Relaxed structures from a DFT study of the aqueous cleavage of the Ge-Te bond of GeH2(OH)-TeGeH3 (a cluster model of GeTe) by HBr; 3 further explicit waters, its parts already together

They can include metastable forms and fragments. Learned potentials proposed many of the starting structures.

The reactants' complex (1 Br, 2 Ge, 13 H, 4 O and 1 Te atoms, singlet), relaxed in B3LYP-D4 in a continuum of water:
21
pbc="F F F"
O -0.099 -1.291 -1.303
Ge 1.216 -1.998 -0.13
Te 2.142 -0.157 1.376
Ge 0.073 -0.16 2.968
Br -2.399 2.715 -0.137
O 0.65 0.6 -2.817
O 0.794 2.46 -0.882
O -2.231 -0.53 -0.12
H 0.227 -0.537 -1.941
H 2.262 -2.501 -1.127
H 0.388 -3.053 0.604
H -0.722 1.134 2.74
H 0.607 -0.23 4.408
H -0.773 -1.397 2.623
H -2.289 0.459 -0.084
H 0.755 1.349 -2.166
H 1.533 0.448 -3.189
H 1.171 1.899 -0.177
H -0.153 2.573 -0.626
H -2.195 -0.818 0.808
H -0.957 -0.966 -0.827

The products' complex (1 Br, 2 Ge, 13 H, 4 O and 1 Te atoms, singlet), relaxed in B3LYP-D4 in a continuum of water:
21
pbc="F F F"
O 0.903 1.094 1.633
Ge 1.772 -0.405 2.088
Te -1.278 -2.806 0.527
Ge -0.387 -1.857 -1.723
Br 0.828 -1.141 4.137
O -1.2 1.912 -1.556
O 1.449 2.19 -0.847
O -1.678 0.813 0.928
H -0.062 0.949 1.414
H 1.527 -1.539 1.094
H 3.21 0.011 2.387
H 0.123 -3.004 -2.614
H -1.522 -1.099 -2.432
H 0.76 -0.906 -1.355
H 1.356 1.838 0.071
H -1.254 1.218 -2.231
H -0.232 2.039 -1.396
H -2.633 -3.432 -0.214
H 1.724 3.112 -0.738
H -1.602 1.164 0.005
H -1.803 -0.15 0.822
